Relaxed surfaces of CsSb3Si27 (Pmma)

Miller indices refer to the conventional cell with roughly a = 11.5 Å, b = 3.9 Å, c = 32.1 Å. A slab's termination, or an adsorbate's site, needn't be the most stable one. Unless it was free, the lattice is the bulk crystal's, which may come from another functional.

A (312) slab (8 Cs, 24 Sb and 216 Si atoms), relaxed in r2SCAN with the first 94 atoms held:
248
Lattice="16.3829 0 0 5.5448 32.5139 0 0 0 27.0385" pbc="T T F"
Si 13.025 6.716 11.509
Si 7.643 6.702 11.587
Si 2.142 6.965 11.592
Si 10.354 23.303 11.583
Si 15.858 23.295 11.626
Si 4.915 23.35 11.614
Sb 12.067 30.336 11.733
Si 6.263 16.375 11.814
Si 11.72 16.404 11.815
Si 17.177 16.376 11.806
Si 10.334 9.429 12.011
Si 15.757 9.504 11.986
Si 13.106 25.865 12.042
Si 4.91 9.491 12.061
Si 7.642 26.056 12.071
Si 18.571 26.055 12.078
Si 3.528 19.04 12.264
Si 8.986 19.073 12.266
Si 14.454 19.072 12.273
Si 15.784 28.561 12.447
Si 2.142 12.138 12.473
Si 7.621 12.155 12.494
Si 13.046 12.161 12.458
Cs 4.159 0.688 12.599
Si 8.947 5.025 12.646
Si 3.434 5.346 12.647
Si 10.428 28.543 12.552
Si 21.298 28.865 12.553
Si 6.241 21.735 12.704
Si 17.199 21.729 12.741
Si 11.72 21.751 12.726
Si 14.461 5.328 12.751
Si 4.876 14.816 12.933
Si 10.334 14.85 12.935
Si 15.791 14.817 12.926
Si 6.22 7.833 13.128
Si 11.674 7.835 13.121
Si 8.952 24.398 13.138
Si 17.139 8.025 13.157
Si 14.488 24.385 13.213
Si 19.911 24.46 13.187
Si 7.6 17.515 13.385
Si 13.068 17.513 13.392
Si 18.525 17.486 13.384
Sb 1.795 3.553 13.466
Si 8.947 10.539 13.585
Si 3.508 10.587 13.615
Si 14.387 10.594 13.573
Si 11.72 26.925 13.607
Si 6.22 27.187 13.611
Sb 7.561 3.169 13.715
Si 17.22 27.174 13.69
Si 4.86 20.179 13.83
Si 10.334 20.19 13.845
Sb 14.145 29.982 13.814
Cs 10.964 0.458 13.945
Si 15.807 20.174 13.855
Si 17.139 13.241 14.045
Si 11.666 13.257 14.036
Sb 13.327 3.449 14.076
Si 6.229 13.252 14.06
Si 10.252 6.257 14.2
Sb 19.911 30.262 14.176
Si 4.87 6.244 14.279
Si 15.753 6.506 14.283
Si 7.582 22.844 14.275
Si 13.085 22.837 14.317
Si 18.525 22.892 14.305
Sb 9.294 29.878 14.424
Si 3.49 15.916 14.505
Si 8.947 15.945 14.506
Si 14.405 15.918 14.498
Si 7.561 8.971 14.703
Si 12.985 9.046 14.677
Si 10.334 25.406 14.733
Si 2.138 9.033 14.752
Si 4.869 25.598 14.762
Si 15.798 25.596 14.769
Si 6.213 18.615 14.957
Si 11.682 18.614 14.965
Si 17.139 18.581 14.955
Si 10.274 11.702 15.149
Si 13.012 28.103 15.139
Si 4.849 11.696 15.186
Si 15.753 11.68 15.164
Si 7.655 28.085 15.243
Si 18.525 28.406 15.244
Cs 1.386 0.229 15.291
Si 6.175 4.566 15.337
Si 17.045 4.888 15.338
Si 11.688 4.87 15.443
Si 8.947 21.293 15.417
Si 14.427 21.27 15.432
Si 19.851 21.276 15.396
Cs 1.713 1.086 8.317
Si 3.045 12.081 8.261
Si 6.09 28.344 8.283
Si 17.075 28.305 8.25
Sb 13.763 4.924 8.404
Si 8.496 12.008 8.367
Sb 3.01 5.026 8.465
Si 4.619 7.22 8.675
Si 10.798 7.907 8.651
Si 12.219 13.659 8.793
Si 7.324 23.163 8.83
Sb 15.48 30.391 8.833
Si 13.555 11.783 8.907
Si 12.741 23.125 8.934
Si 18.278 23.149 8.854
Sb 20.894 30.425 8.858
Sb 9.844 30.535 8.874
Si 3.085 17.441 9.004
Si 8.56 17.454 8.991
Si 17.776 13.54 9.142
Si 13.956 17.431 9.112
Si 11.308 28.485 9.063
Si 6.929 13.543 9.186
Si 5.871 21.326 9.197
Si 11.3 21.306 9.165
Si 16.799 21.332 9.212
Si 15.323 6.615 9.269
Si 12.64 9.59 9.32
Si 10.368 26.403 9.282
Si 7.859 10.227 9.647
Si 2.414 10.366 9.619
Si 6.658 19.129 9.616
Si 12.116 19.134 9.646
Si 17.589 19.137 9.637
Si 11.735 5.967 9.743
Si 10.332 12.629 9.748
Si 15.679 12.6 9.745
Si 5.37 26.718 9.712
Si 16.335 26.653 9.652
Si 7.83 29.117 9.75
Cs 7.705 1.425 9.796
Si 4.829 12.63 9.77
Si 18.79 29.05 9.756
Si 13.433 29.091 9.828
Si 1.019 5.776 9.958
Si 9.134 22.078 9.977
Si 14.611 22.092 10.01
Si 20.088 22.088 10.019
Cs 13.321 1.378 10.15
Si 5.872 6.102 10.234
Si 13.112 15.419 10.165
Si 7.727 15.498 10.188
Si 18.607 15.475 10.178
Si 9.068 8.334 10.333
Si 3.554 8.456 10.421
Si 6.419 24.74 10.435
Si 11.769 24.785 10.394
Si 14.355 8.377 10.471
Si 17.362 24.708 10.455
Si 4.836 17.944 10.636
Si 10.283 17.962 10.645
Si 15.759 17.962 10.649
Sb 4.59 3.943 10.696
Sb 10.438 3.947 10.803
Si 11.633 11.028 10.929
Si 17.038 11.081 10.916
Si 14.507 27.329 10.89
Si 9.067 27.519 10.923
Si 6.158 11.065 10.955
Si 20.016 27.542 11.024
Si 7.683 20.641 11.165
Si 13.148 20.648 11.183
Si 18.63 20.638 11.191
Sb 17.15 30.448 11.236
Sb 6.248 30.654 11.207
Sb 16.184 3.909 11.324
Si 3.505 13.786 11.343
Si 8.995 13.778 11.333
Si 14.403 13.806 11.336
Si 18.492 14.285 15.646
Si 7.559 14.323 15.656
Si 13.009 14.291 15.652
Si 3.405 7.335 15.839
Si 8.852 7.316 15.845
Si 14.4 7.679 15.75
Si 6.127 23.943 15.795
Si 17.042 23.949 15.807
Si 11.608 23.857 15.863
Si 15.823 17.049 16.055
Si 4.897 17.076 16.054
Si 10.37 17.071 16.063
Si 6.25 10.116 16.308
Si 11.701 10.17 16.29
Sb 4.29 3.178 16.444
Sb 15.203 3.356 16.373
Si 17.186 10.129 16.376
Si 9.005 26.459 16.406
Si 14.309 26.52 16.4
Si 19.88 26.683 16.372
Si 7.512 19.809 16.592
Si 12.985 19.804 16.618
Si 18.424 19.809 16.598
Sb 11.274 29.28 16.653
Si 12.795 6.398 16.771
Si 3.373 12.576 16.81
Si 8.806 12.58 16.78
Si 14.276 12.558 16.798
Sb 5.862 29.175 16.773
Sb 16.761 29.279 16.876
Si 7.246 5.945 16.988
Si 4.758 22.44 17.004
Si 15.662 22.481 17.042
Si 1.552 6.162 17.101
Si 10.211 22.398 17.077
Si 11.65 15.448 17.214
Si 17.118 15.439 17.201
Si 6.204 15.481 17.219
Sb 10.72 3.294 17.28
Si 4.328 9.086 17.279
Si 9.824 9.084 17.278
Si 18.2 25.305 17.334
Si 15.38 8.952 17.398
Si 14.095 17.844 17.378
Si 3.167 17.871 17.38
Si 8.62 17.853 17.365
Si 7.234 25.249 17.391
Si 12.567 25.319 17.452
Si 3.644 5.286 17.624
Si 16.335 26.917 17.575
Si 5.263 6.98 17.677
Si 9.563 14.528 17.822
Si 15.038 14.511 17.814
Si 4.119 14.55 17.804
Si 13.462 23.162 17.837
Si 10.8 7.08 17.882
Si 13.472 10.588 17.942
Si 8.033 23.085 17.864
Si 18.977 23.115 17.854
Si 5.368 26.944 17.907
Si 14.349 5.242 18.033
Si 7.945 10.646 17.968
Si 2.507 10.676 18.03
Si 10.707 27.041 18.013
Cs 13.354 0.176 18.228
Si 6.528 21.326 18.184
Si 12.031 21.327 18.233
Si 17.463 21.372 18.175
Si 16.141 6.92 18.606
Si 7.991 16.081 18.681
Si 13.455 16.051 18.655
Si 18.906 16.071 18.651
Cs 7.161 2.991 19.117
Si 10.105 5.158 19.103
Sb 12.491 3.963 19.485

A (312) slab (8 Cs, 24 Sb and 216 Si atoms), relaxed in r2SCAN with the first 94 atoms held:
248
Lattice="16.3829 0 0 5.5448 32.5139 0 0 0 27.0385" pbc="T T F"
Si 13.025 6.716 11.509
Si 7.643 6.702 11.587
Si 2.142 6.965 11.592
Si 10.354 23.303 11.583
Si 15.858 23.295 11.626
Si 4.915 23.35 11.614
Sb 12.067 30.336 11.733
Si 6.263 16.375 11.814
Si 11.72 16.404 11.815
Si 17.177 16.376 11.806
Si 10.334 9.429 12.011
Si 15.757 9.504 11.986
Si 13.106 25.865 12.042
Si 4.91 9.491 12.061
Si 7.642 26.056 12.071
Si 18.571 26.055 12.078
Si 3.528 19.04 12.264
Si 8.986 19.073 12.266
Si 14.454 19.072 12.273
Si 15.784 28.561 12.447
Si 2.142 12.138 12.473
Si 7.621 12.155 12.494
Si 13.046 12.161 12.458
Cs 4.159 0.688 12.599
Si 8.947 5.025 12.646
Si 3.434 5.346 12.647
Si 10.428 28.543 12.552
Si 21.298 28.865 12.553
Si 6.241 21.735 12.704
Si 17.199 21.729 12.741
Si 11.72 21.751 12.726
Si 14.461 5.328 12.751
Si 4.876 14.816 12.933
Si 10.334 14.85 12.935
Si 15.791 14.817 12.926
Si 6.22 7.833 13.128
Si 11.674 7.835 13.121
Si 8.952 24.398 13.138
Si 17.139 8.025 13.157
Si 14.488 24.385 13.213
Si 19.911 24.46 13.187
Si 7.6 17.515 13.385
Si 13.068 17.513 13.392
Si 18.525 17.486 13.384
Sb 1.795 3.553 13.466
Si 8.947 10.539 13.585
Si 3.508 10.587 13.615
Si 14.387 10.594 13.573
Si 11.72 26.925 13.607
Si 6.22 27.187 13.611
Sb 7.561 3.169 13.715
Si 17.22 27.174 13.69
Si 4.86 20.179 13.83
Si 10.334 20.19 13.845
Sb 14.145 29.982 13.814
Cs 10.964 0.458 13.945
Si 15.807 20.174 13.855
Si 17.139 13.241 14.045
Si 11.666 13.257 14.036
Sb 13.327 3.449 14.076
Si 6.229 13.252 14.06
Si 10.252 6.257 14.2
Sb 19.911 30.262 14.176
Si 4.87 6.244 14.279
Si 15.753 6.506 14.283
Si 7.582 22.844 14.275
Si 13.085 22.837 14.317
Si 18.525 22.892 14.305
Sb 9.294 29.878 14.424
Si 3.49 15.916 14.505
Si 8.947 15.945 14.506
Si 14.405 15.918 14.498
Si 7.561 8.971 14.703
Si 12.985 9.046 14.677
Si 10.334 25.406 14.733
Si 2.138 9.033 14.752
Si 4.869 25.598 14.762
Si 15.798 25.596 14.769
Si 6.213 18.615 14.957
Si 11.682 18.614 14.965
Si 17.139 18.581 14.955
Si 10.274 11.702 15.149
Si 13.012 28.103 15.139
Si 4.849 11.696 15.186
Si 15.753 11.68 15.164
Si 7.655 28.085 15.243
Si 18.525 28.406 15.244
Cs 1.386 0.229 15.291
Si 6.175 4.566 15.337
Si 17.045 4.888 15.338
Si 11.688 4.87 15.443
Si 8.947 21.293 15.417
Si 14.427 21.27 15.432
Si 19.851 21.276 15.396
Cs 1.72 1.065 8.296
Si 3.041 12.081 8.258
Si 6.087 28.344 8.28
Si 17.073 28.306 8.251
Sb 13.76 4.922 8.41
Si 8.49 12.008 8.359
Sb 3.009 5.023 8.466
Si 4.616 7.219 8.674
Si 10.797 7.91 8.654
Si 12.202 13.655 8.76
Si 7.318 23.167 8.831
Si 18.282 23.157 8.846
Sb 15.477 30.391 8.83
Si 13.552 11.787 8.913
Sb 20.892 30.426 8.854
Sb 9.841 30.534 8.866
Si 3.084 17.44 9.01
Si 8.552 17.451 8.996
Si 12.739 23.125 8.956
Si 17.772 13.546 9.127
Si 11.305 28.486 9.062
Si 6.919 13.542 9.178
Si 13.926 17.435 9.201
Si 5.866 21.33 9.197
Si 11.289 21.32 9.152
Si 16.804 21.34 9.206
Si 15.322 6.615 9.271
Si 12.638 9.591 9.319
Si 10.359 26.405 9.274
Si 7.859 10.235 9.648
Si 2.416 10.367 9.621
Si 6.655 19.132 9.615
Si 17.598 19.145 9.625
Si 11.731 5.968 9.742
Si 10.325 12.629 9.743
Si 15.682 12.597 9.744
Si 12.1 19.147 9.656
Si 5.367 26.721 9.711
Si 16.334 26.653 9.652
Si 7.828 29.117 9.747
Cs 7.708 1.416 9.801
Si 4.822 12.63 9.77
Si 13.431 29.091 9.827
Si 18.789 29.052 9.756
Si 1.018 5.776 9.959
Si 9.129 22.084 9.976
Si 14.616 22.089 10.009
Si 20.084 22.091 10.018
Cs 13.333 1.365 10.156
Si 5.867 6.106 10.237
Si 13.092 15.387 10.167
Si 7.721 15.493 10.188
Si 18.605 15.475 10.177
Si 9.066 8.338 10.335
Si 3.554 8.456 10.421
Si 6.416 24.743 10.435
Si 11.761 24.795 10.395
Si 14.352 8.378 10.471
Si 17.362 24.709 10.454
Si 4.836 17.944 10.636
Si 10.276 17.956 10.644
Sb 4.59 3.943 10.696
Si 15.776 17.974 10.655
Sb 10.444 3.948 10.807
Si 11.629 11.031 10.927
Si 17.039 11.08 10.917
Si 14.506 27.33 10.89
Si 9.065 27.521 10.922
Si 6.156 11.067 10.954
Si 20.014 27.543 11.024
Si 7.683 20.64 11.164
Si 13.15 20.649 11.185
Si 18.632 20.638 11.191
Sb 17.147 30.449 11.235
Sb 6.245 30.655 11.204
Sb 16.183 3.909 11.324
Si 3.502 13.79 11.342
Si 8.994 13.781 11.332
Si 14.41 13.801 11.338
Si 13.008 14.291 15.645
Si 18.492 14.283 15.645
Si 14.395 7.674 15.748
Si 7.562 14.32 15.655
Si 3.407 7.337 15.841
Si 8.849 7.315 15.845
Si 6.128 23.943 15.794
Si 17.043 23.952 15.808
Si 11.61 23.859 15.863
Si 15.827 17.044 16.057
Si 4.902 17.072 16.054
Si 10.375 17.068 16.063
Si 6.252 10.117 16.308
Si 11.69 10.16 16.287
Sb 4.29 3.18 16.445
Sb 15.205 3.352 16.371
Si 17.195 10.138 16.376
Si 9.005 26.459 16.405
Si 14.33 26.532 16.401
Si 19.877 26.682 16.371
Si 7.513 19.807 16.591
Si 12.987 19.802 16.616
Si 18.424 19.81 16.597
Sb 11.274 29.28 16.653
Si 12.796 6.394 16.776
Si 3.38 12.588 16.807
Si 8.811 12.585 16.779
Si 14.288 12.583 16.786
Sb 5.861 29.174 16.774
Sb 16.768 29.281 16.878
Si 7.247 5.941 16.99
Si 4.753 22.444 17.003
Si 15.666 22.48 17.04
Si 1.557 6.161 17.1
Si 10.211 22.401 17.076
Si 11.662 15.45 17.215
Si 17.133 15.442 17.209
Si 6.216 15.482 17.222
Sb 10.723 3.293 17.282
Si 4.333 9.086 17.282
Si 9.819 9.073 17.286
Si 18.19 25.316 17.337
Si 15.403 8.933 17.389
Si 8.622 17.849 17.362
Si 14.092 17.838 17.372
Si 3.167 17.867 17.373
Si 7.234 25.249 17.391
Si 12.58 25.326 17.443
Si 3.648 5.285 17.63
Si 16.331 26.929 17.641
Si 5.265 6.98 17.678
Si 9.577 14.529 17.827
Si 15.057 14.522 17.837
Si 4.137 14.552 17.82
Si 13.469 23.168 17.834
Si 10.801 7.071 17.889
Si 13.504 10.58 17.865
Si 8.035 23.086 17.866
Si 18.974 23.129 17.852
Si 5.368 26.941 17.903
Si 14.355 5.237 18.032
Si 7.95 10.648 17.965
Si 2.518 10.683 18.023
Si 10.713 27.039 18.008
Cs 13.362 0.122 18.202
Si 6.528 21.33 18.177
Si 12.037 21.333 18.224
Si 17.468 21.375 18.177
Si 16.148 6.911 18.61
Si 8.003 16.078 18.684
Si 13.461 16.052 18.664
Si 18.921 16.072 18.657
Cs 7.161 2.993 19.127
Si 10.116 5.149 19.115
Sb 12.502 3.951 19.482

A (211) slab (8 Cs, 24 Sb and 216 Si atoms), relaxed in r2SCAN with the first 94 atoms held:
248
Lattice="13.8816 0 0 2.1813 32.2137 0 0 0 29.0543" pbc="T T F"
Si 3.574 14.612 12.188
Si 8.924 25.407 12.191
Si 7.833 10.472 12.309
Si 13.209 21.412 12.344
Sb 12.457 3.522 12.395
Si 0.892 11.855 12.448
Si 6.221 22.766 12.448
Si 5.16 7.688 12.572
Si 10.514 18.676 12.597
Si 12.052 9.139 12.685
Si 3.555 20.023 12.72
Sb 15.865 30.077 12.661
Si 2.417 5.118 12.809
Cs 3.272 0.483 12.924
Cs 10.213 0.483 12.924
Si 9.373 6.271 12.935
Si 7.833 15.929 12.858
Si 13.234 26.91 12.914
Si 14.774 17.252 12.991
Si 6.308 28.062 13.04
Si 5.17 13.158 13.129
Sb 6.742 3.104 13.188
Si 10.554 24.042 13.164
Si 12.092 14.505 13.251
Si 3.565 25.493 13.277
Si 2.504 10.415 13.4
Si 7.833 21.326 13.4
Si 9.398 11.768 13.504
Si 14.774 22.709 13.539
Sb 10.15 29.659 13.453
Si 13.683 7.773 13.657
Si 5.152 18.569 13.66
Si 6.742 8.959 13.776
Si 12.111 19.913 13.808
Si 2.483 15.792 13.926
Si 7.833 26.548 13.925
Sb 1.028 3.356 14.047
Si 11.068 5.003 13.96
Si 4.112 6.157 14.066
Si 9.424 17.173 14.065
Si 14.774 28.274 14.099
Si 13.683 13.038 14.186
Si 5.112 23.94 14.173
Si 6.742 14.43 14.326
Si 10.981 10.311 14.435
Si 12.101 25.385 14.351
Si 2.457 21.2 14.452
Si 4.087 11.658 14.602
Si 9.445 22.547 14.62
Si 8.325 7.473 14.703
Si 13.683 18.428 14.728
Si 1.432 8.918 14.882
Si 6.742 19.821 14.868
Si 5.652 4.584 14.956
Si 11.002 15.686 14.989
Si 2.432 26.701 14.988
Sb 5.516 29.503 15.007
Si 12.593 6.31 15.129
Si 4.061 17.066 15.128
Si 9.358 27.856 15.094
Si 8.314 12.945 15.247
Si 13.683 23.899 15.278
Si 1.392 14.289 15.394
Si 6.742 25.085 15.397
Si 5.652 10.15 15.515
Sb 10.275 3.199 15.601
Si 11.028 21.09 15.55
Si 12.593 11.532 15.654
Si 4.04 22.443 15.654
Si 2.979 7.365 15.778
Si 8.333 18.354 15.803
Si 9.871 8.817 15.891
Si 1.374 19.7 15.926
Sb 13.683 29.754 15.867
Si 14.117 4.796 16.014
Cs 1.091 0.161 16.13
Cs 8.031 0.161 16.13
Si 7.192 5.948 16.141
Si 5.652 15.606 16.064
Si 11.052 26.588 16.12
Si 12.593 16.93 16.197
Si 4.127 27.74 16.246
Si 2.989 12.836 16.335
Sb 4.561 2.782 16.394
Si 8.373 23.719 16.37
Si 9.911 14.182 16.457
Si 15.266 25.171 16.483
Si 14.204 10.093 16.606
Si 5.652 21.004 16.606
Si 7.217 11.446 16.71
Si 12.593 22.386 16.745
Sb 7.969 29.337 16.659
Si 11.502 7.451 16.863
Si 2.97 18.247 16.866
Si 3.762 19.833 8.365
Si 11.803 20.649 8.401
Sb 10.249 30.037 8.403
Si 8.143 11.582 8.509
Si 2.653 6.697 8.586
Si 12.062 14.203 8.756
Si 3.581 25.019 8.828
Si 11.587 25.849 8.782
Sb 1.156 4.465 8.925
Si 6.556 10.01 8.897
Si 13.564 22.142 8.925
Si 9.562 6.457 9.034
Si 12.458 9.355 9.074
Si 2.543 11.787 9.124
Si 6.305 15.38 9.096
Cs 15.637 31.857 9.111
Si 14.757 17.092 9.214
Si 1.9 21.403 9.176
Si 13.482 27.201 9.238
Si 10.252 10.726 9.281
Si 7.642 7.958 9.439
Si 8.107 16.791 9.359
Si 6.519 27.794 9.356
Sb 4.867 29.673 9.384
Cs 6.443 1.348 9.463
Si 0.811 10.026 9.541
Si 12.952 18.765 9.482
Si 5.94 20.57 9.57
Si 7.815 22.211 9.632
Si 11.771 7.075 9.712
Si 10.302 15.877 9.658
Si 3.089 17.854 9.668
Si 1.877 26.669 9.684
Si 8.791 28.377 9.67
Sb 9.393 4.123 9.881
Si 4.289 5.8 9.899
Si 7.372 13.41 9.867
Si 14.073 14.935 9.977
Si 10.095 21.445 10.047
Si 12.789 24.18 9.971
Sb 12.598 29.623 9.975
Si 4.565 10.751 10.103
Si 5.561 25.752 10.07
Si 11.555 12.398 10.298
Si 3.089 23.143 10.298
Si 1.965 8.106 10.393
Si 7.325 18.802 10.429
Si 13.292 5.393 10.645
Si 4.629 16.173 10.623
Si 10.179 26.719 10.604
Si 9.045 9.308 10.72
Si 14.336 20.2 10.702
Sb 3.277 3.633 10.786
Si 6.31 6.561 10.819
Si 1.896 13.354 10.869
Si 11.56 17.468 10.879
Si 7.247 24.202 10.898
Si 3.066 28.429 10.866
Si 13.032 10.751 11.214
Si 8.907 14.68 11.161
Si 14.265 25.53 11.246
Si 4.63 21.588 11.268
Si 6.203 11.968 11.356
Si 11.525 22.813 11.405
Si 10.534 7.772 11.611
Si 3.632 9.207 11.629
Si 2.01 18.74 11.603
Si 8.913 20.086 11.624
Si 7.786 4.962 11.739
Sb 7.783 29.74 11.692
Si 13.149 16.043 11.838
Si 11.546 28.164 11.848
Si 0.884 6.674 11.909
Si 6.189 17.378 11.932
Si 4.628 26.979 11.854
Si 10.473 13.281 12.14
Si 2.036 24.157 12.132
Si 4.508 8.701 16.922
Si 9.953 19.577 16.915
Si 14.237 15.48 17.122
Si 5.66 26.185 17.145
Si 8.88 4.694 17.207
Si 1.916 5.879 17.2
Si 7.277 16.815 17.217
Si 12.639 27.897 17.315
Sb 12.643 3.118 17.362
Si 11.513 12.772 17.43
Si 2.912 23.651 17.425
Si 9.892 25.086 17.443
Si 4.534 14.118 17.451
Si 8.9 10.045 17.65
Si 14.222 20.89 17.699
Si 6.161 7.328 17.808
Si 1.914 11.271 17.787
Si 7.394 22.107 17.841
Si 11.518 18.179 17.893
Si 3.478 4.43 18.188
Si 13.178 8.656 18.156
Si 8.866 15.39 18.176
Si 4.648 19.504 18.186
Si 14.115 26.298 18.236
Si 11.38 23.55 18.334
Sb 3.267 29.225 18.268
Si 6.089 12.658 18.352
Si 1.915 16.685 18.432
Si 7.133 27.466 18.41
Si 10.247 6.139 18.451
Si 13.1 14.056 18.625
Si 4.579 24.752 18.661
Si 3.455 9.715 18.757
Si 8.87 20.46 18.756
Si 0.983 7.106 18.984
Si 10.33 11.413 19.007
Si 1.979 22.108 18.951
Sb 7.828 3.235 19.079
Si 7.637 8.679 19.083
Si 6.353 17.923 19.078
Si 13.053 19.448 19.187
Si 2.255 27.058 19.155
Sb 11.032 28.735 19.173
Si 8.654 25.784 19.343
Si 11.635 4.481 19.385
Si 4.667 6.189 19.37
Si 12.61 10.647 19.423
Si 3.455 15.004 19.386
Si 10.123 16.981 19.396
Si 14.485 12.288 19.484
Si 5.733 22.832 19.513
Si 7.474 14.093 19.572
Si 12.784 24.9 19.615
Cs 13.982 31.51 19.591
Sb 1.677 3.186 19.671
Si 13.907 5.064 19.699
Si 12.318 16.068 19.695
Si 6.943 5.657 19.816
Si 5.669 15.766 19.84
Si 10.174 22.132 19.773
Cs 4.788 1.002 19.943
Si 4.644 11.456 19.878
Si 4.001 21.071 19.931
Si 14.12 17.479 19.958
Si 7.968 23.503 19.981
Si 10.864 26.401 20.021
Si 6.862 10.716 20.129
Sb 5.388 28.393 20.129
Si 2.963 7.84 20.226
Si 13.869 22.848 20.158
Si 8.838 7.009 20.273
Si 8.364 18.656 20.298
Si 12.282 21.276 20.545
Si 3.891 26.161 20.468
Sb 10.177 2.821 20.652
Si 8.622 12.209 20.654
Si 2.782 13.025 20.689
